Relaxed crystal structures

La2MgMnO6 (Fm-3m), relaxed in r2SCAN+U:
{"group": "Fm-3m", "cell": {"a": 7.719}, "sites": [["La", "8c", 0.25, 0.25, 0.25], ["Mn", "4a", 0, 0, 0], ["Mg", "4b", 0.5, 0.5, 0.5], ["O", "24e", 0.2424, 0, 0]]}

LiLa2MnO6 (Fm-3m), relaxed in r2SCAN+U:
{"group": "Fm-3m", "cell": {"a": 7.642}, "sites": [["La", "8c", 0.25, 0.25, 0.25], ["Mn", "4a", 0, 0, 0], ["Li", "4b", 0.5, 0.5, 0.5], ["O", "24e", 0.2434, 0, 0]]}

La2MnVO6 (C2/m), relaxed in r2SCAN+U:
{"group": "C2/m", "cell": {"a": 9.623, "b": 5.625, "c": 5.677, "beta": 125.84}, "sites": [["La", "4i", 0.2496, 0, 0.7343], ["Mn", "2a", 0, 0, 0], ["V", "2d", 0, 0.5, 0.5], ["O", "4i", 0.2686, 0, 0.1771], ["O", "8j", 0.0528, 0.257, 0.3134]]}

Ac2MnVO6 (C2/m), relaxed in r2SCAN+U:
{"group": "C2/m", "cell": {"a": 9.755, "b": 5.714, "c": 5.777, "beta": 126.13}, "sites": [["Mn", "2a", 0, 0, 0], ["Ac", "4i", 0.2497, 0, 0.7423], ["V", "2d", 0, 0.5, 0.5], ["O", "4i", 0.2671, 0, 0.1992], ["O", "8j", 0.0382, 0.2578, 0.2988]]}

Ac2MnMoO6 (P-1), relaxed in r2SCAN+U:
{"group": "P-1", "cell": {"a": 5.75, "b": 5.755, "c": 5.771, "alpha": 89.91, "beta": 60.54, "gamma": 60.81}, "sites": [["Mn", "1a", 0, 0, 0], ["Ac", "2i", 0.4934, 0.7598, 0.2599], ["Mo", "1g", 0, 0.5, 0.5], ["O", "2i", 0.0031, 0.2027, 0.3104], ["O", "2i", 0.0735, 0.6538, 0.1738], ["O", "2i", 0.4953, 0.2076, 0.2993]]}

Sr2MnTcO6 (I4/mmm), relaxed in r2SCAN+U:
{"group": "I4/mmm", "cell": {"a": 5.45, "c": 8.173}, "sites": [["Sr", "4d", 0, 0.5, 0.25], ["Mn", "2a", 0, 0, 0], ["Tc", "2b", 0, 0, 0.5], ["O", "4e", 0, 0, 0.2634], ["O", "8h", 0.2476, 0.2476, 0]]}
